Relaxed surfaces of MgInS2 (Fd-3m)

Miller indices refer to the conventional cell with roughly a = 10.9 Å. A slab's termination, or an adsorbate's site, needn't be the most stable one. Unless it was free, the lattice is the bulk crystal's, which may come from another functional.

A (210) slab (20 In, 20 Mg and 40 S atoms), relaxed in r2SCAN with the first 24 atoms held:
80
Lattice="10.884 0 0 -5.442 12.1686 0 0 0 26.6626" pbc="T T F"
S 8.249 2.549 12.037
S 0.086 8.48 11.96
S 2.635 2.318 12.114
Mg 0 2.434 12.076
In 5.442 2.434 12.076
In -2.721 8.518 12.076
Mg 2.721 8.518 12.076
S 5.356 8.557 12.191
S -0.086 4.829 13.177
In 2.721 4.867 13.293
Mg 8.163 4.867 13.293
S 2.807 10.836 13.331
In 0 10.952 13.293
Mg 5.442 10.952 13.293
S -2.807 11.067 13.254
S 5.528 4.906 13.408
S 0.086 1.178 14.394
Mg 2.721 1.217 14.51
In 8.163 1.217 14.51
S -2.807 7.186 14.548
In 0 7.301 14.51
Mg 5.442 7.301 14.51
S 2.807 7.417 14.471
S 5.356 1.255 14.625
In 0.08 4.602 6.904
S 7.835 4.796 7.34
S 3.036 5.005 7.408
In -2.481 7.328 7.46
Mg 5.475 5.209 7.735
In -4.334 9.771 7.886
In 0.074 0.843 8.043
S 7.885 1.239 8.543
S 0.145 7.188 8.466
S 3.046 1.226 8.594
Mg 2.737 7.199 8.674
S 5.28 7.431 8.691
Mg 5.479 1.39 8.898
In 2.657 3.569 9.457
Mg 8.208 3.566 9.503
S 0.03 3.676 9.738
Mg 0.009 9.372 9.665
S 2.472 9.607 9.718
S 5.448 3.738 9.824
S -2.445 9.841 9.839
In 2.868 11.972 10.576
Mg -0.062 6.019 10.711
Mg -2.774 12.144 10.773
S -0.032 0.083 10.941
S 5.525 0.009 10.966
S 2.721 6.048 10.975
S 8.162 6.066 11.041
In 5.524 6.297 10.971
S 2.708 3.584 15.537
S -0.059 9.704 15.593
S 5.484 9.866 15.618
S 8.192 3.658 15.674
Mg 2.847 9.624 15.707
In 0.004 3.678 15.812
In -2.799 9.696 15.819
Mg 5.45 3.747 15.9
S -0.199 6.09 16.802
S 5.639 6.085 16.768
Mg -2.747 6.245 16.841
S -2.71 12.117 16.839
S 2.693 12.121 16.786
Mg 5.417 0.135 17.133
In 5.431 12.131 17.132
Mg 2.749 2.357 17.702
S 2.56 8.425 17.905
Mg 0.065 8.657 17.918
S 0.294 2.369 17.981
S 5.155 2.435 18.021
S -2.515 8.487 18.069
In 3.28 5.778 18.167
In 7.915 2.55 18.561
Mg 2.665 10.648 18.852
S 0.249 10.846 19.136
In 5.449 8.308 19.23
S 5.019 11.02 19.343
In -2.432 10.864 19.821

A (210) slab (20 In, 20 Mg and 40 S atoms), relaxed in r2SCAN with the first 32 atoms held:
80
Lattice="10.884 0 0 -5.442 12.1686 0 0 0 25.5227" pbc="T T F"
S 5.528 3.612 10.821
In 2.721 3.651 10.936
Mg 8.163 3.651 10.936
Mg 0 9.735 10.936
In 5.442 9.735 10.936
S -2.635 9.85 10.898
S 2.635 9.619 10.975
S -0.086 3.689 11.052
S -0.086 12.13 12.037
S 2.635 6.2 12.114
Mg 2.721 0 12.153
In 8.163 0 12.153
S -2.635 5.969 12.191
Mg 0 6.084 12.153
In 5.442 6.084 12.153
S 0.086 0.038 12.268
S 8.249 2.549 13.331
S 0.086 8.48 13.254
S 2.635 2.318 13.408
Mg 0 2.434 13.37
In 5.442 2.434 13.37
In -2.721 8.518 13.37
Mg 2.721 8.518 13.37
S 5.356 8.557 13.485
S -0.086 4.829 14.471
S -2.807 11.067 14.548
In 2.721 4.867 14.587
Mg 8.163 4.867 14.587
S 2.807 10.836 14.625
In 0 10.952 14.587
Mg 5.442 10.952 14.587
S 5.528 4.906 14.702
In 2.902 2.547 6.903
In 0.033 8.498 6.901
S -0.388 2.382 7.304
S 3.077 8.492 7.31
S 5.701 2.483 7.363
S -3.033 8.632 7.371
In 2.554 11.16 7.38
In -0.023 5.089 7.451
Mg 8.108 2.562 7.723
Mg 5.419 8.816 7.724
Mg 5.46 4.61 8.577
S 7.98 4.919 8.645
Mg -2.676 10.789 8.611
S -0.182 10.954 8.626
S 2.926 4.911 8.686
S 5.624 11.082 8.739
Mg 5.474 1.117 9.451
In -2.599 7.301 9.489
Mg 2.635 7.377 9.481
In -0.027 1.421 9.595
S 2.664 1.256 9.811
S 5.519 7.36 9.815
S 8.165 1.317 9.904
S -0.038 7.386 9.852
S -2.719 7.201 15.619
S -0.038 1.132 15.67
S 5.519 1.158 15.708
S 2.664 7.263 15.712
In -0.027 7.098 15.927
Mg 2.635 1.141 16.042
In 8.285 1.217 16.034
Mg 5.474 7.401 16.071
S 2.926 3.607 16.837
S 0.182 9.604 16.783
S 7.98 3.599 16.878
Mg 5.46 3.908 16.946
S 5.26 9.733 16.896
Mg 2.765 9.897 16.912
Mg 8.108 5.956 17.8
Mg -0.023 11.871 17.799
In -0.023 3.429 18.072
In -2.888 9.527 18.142
S 3.077 0.026 18.212
S 5.701 6.035 18.16
S -0.388 6.136 18.219
S 2.409 12.055 18.152
In 0.033 0.02 18.622
In 2.902 5.971 18.619

A (311) slab (16 In, 16 Mg and 32 S atoms), relaxed in r2SCAN with the first 20 atoms held:
64
Lattice="7.6961 0 0 -3.8481 12.7626 0 0 0 27.4665" pbc="T T F"
S 1.924 7.468 12.041
S -0.122 1.124 12.248
S 3.97 1.124 12.248
S -1.924 7.395 12.196
In 1.924 2.901 12.991
Mg 5.772 2.901 12.991
In 0 9.282 12.991
In 3.848 9.282 12.991
S -0.122 4.678 13.733
S 3.97 4.678 13.733
S 1.924 11.169 13.785
S -1.924 11.096 13.941
Mg 0 0 14.632
Mg 3.848 0 14.632
Mg -1.924 6.381 14.632
In 1.924 6.381 14.632
S 5.772 1.667 15.322
S 1.924 1.594 15.478
S -0.122 8.085 15.53
S 3.97 8.085 15.53
In 5.613 5.092 7.229
S 3.321 3.634 7.316
S -1.721 10.039 7.416
S 2.076 10.108 7.562
Mg 0.172 11.411 8.24
Mg 4.049 11.248 8.264
Mg 2.169 5.38 8.484
In -0.148 2.556 8.641
S 5.485 0.597 8.966
S 1.834 0.507 9.063
S 0.268 6.887 9.073
S 3.982 6.998 9.096
In -1.656 8.509 9.299
In 3.794 2.415 9.449
Mg 2.101 8.659 9.486
S 5.703 3.99 10.658
S 2.006 4.12 10.653
S -0.101 10.467 10.711
S 3.774 10.559 10.724
Mg -0.091 5.661 11.242
Mg 1.922 12.304 11.234
Mg 3.97 5.722 11.305
In -1.991 12.28 11.395
In -0.132 3.35 16.274
In 1.898 10.026 16.337
In 3.957 3.388 16.384
Mg -1.92 9.821 16.43
S 5.793 5.215 16.959
S 3.966 11.525 17.008
S -0.138 11.562 17.044
S 2.048 5.237 17.073
Mg 1.857 0.656 17.749
Mg 3.837 7.056 17.785
Mg 0.133 6.963 18.076
S -0.005 2.145 18.558
S -1.922 8.43 18.631
S 1.983 8.692 18.558
S 3.557 2.312 18.707
In 5.609 0.42 19.104
Mg 1.589 3.879 19.191
In 3.953 10.397 19.697
In -0.071 10.284 19.788
In 5.551 5.323 20.023
S 0.366 5.689 20.201

A (111) slab (8 In, 8 Mg and 16 S atoms), relaxed in r2SCAN with the first 12 atoms held:
32
Lattice="7.6961 0 0 -3.8481 6.665 0 0 0 26.9077" pbc="T T F"
S 5.772 1.111 11.734
S 1.924 0.97 11.833
S -0.122 4.514 11.833
S 3.97 4.514 11.833
In 0 2.222 13.454
In 3.848 2.222 13.454
Mg -1.924 5.554 13.454
In 1.924 5.554 13.454
S -1.924 3.473 15.075
S -3.726 6.595 15.075
S -0.122 6.595 15.075
S 1.924 3.333 15.174
In 1.833 1.095 7.013
In 3.816 4.53 7.013
S -1.972 5.582 8.85
S -0.008 2.181 8.915
S 3.805 2.247 8.887
S 1.955 5.581 8.915
Mg -1.912 3.364 10.045
In 1.856 3.372 10.045
Mg -0.021 6.639 10.045
Mg -3.835 6.657 10.137
In 5.736 1.132 16.687
Mg 1.954 1.013 16.755
Mg -0.095 4.498 16.783
Mg 3.947 4.466 16.755
S 3.82 2.238 18.046
S -1.941 5.564 18.031
S 0.051 2.194 18.087
S 1.974 5.524 18.087
Mg 1.946 3.32 18.937
In -3.6 6.522 19.895

A (110) slab (12 In, 12 Mg and 24 S atoms), relaxed in r2SCAN with the first 16 atoms held:
48
Lattice="7.6961 0 0 0 10.884 0 0 0 24.0819" pbc="T T F"
S 1.924 5.356 11.018
S 5.772 5.528 11.018
Mg 1.924 2.721 11.14
In 5.772 2.721 11.14
In 1.924 8.163 11.14
Mg 5.772 8.163 11.14
S 1.924 0.086 11.262
S 5.772 10.798 11.262
Mg 0 0 13.064
Mg 3.848 0 13.064
S 0.122 2.635 13.064
S 3.726 2.635 13.064
In 0 5.442 13.064
In 3.848 5.442 13.064
S 3.97 8.249 13.064
S 7.574 8.249 13.064
In 5.772 3.094 6.789
In 1.924 7.79 6.789
S 1.924 0.29 7.42
S 1.924 5.134 7.449
S 5.772 5.75 7.449
S 5.772 10.594 7.42
Mg 1.924 2.732 7.781
Mg 5.772 8.152 7.781
In 0 0 9.089
In 3.848 0 9.089
Mg 0 5.442 9.077
Mg 3.848 5.442 9.077
S 3.867 2.703 9.306
S 7.677 2.703 9.306
S 0.019 8.181 9.306
S 3.829 8.181 9.306
S 5.772 0.037 14.942
S 5.772 5.423 14.926
S 1.924 5.461 14.926
S 1.924 10.847 14.942
Mg 1.924 2.687 15.103
Mg 5.772 8.197 15.103
In 5.772 2.64 15.22
In 1.924 8.244 15.22
Mg 0 5.442 16.489
Mg 3.848 5.442 16.489
S 0.043 3.008 16.781
S 3.805 3.008 16.781
S 3.891 7.876 16.781
S 7.653 7.876 16.781
In 0 0 17.31
In 3.848 0 17.31
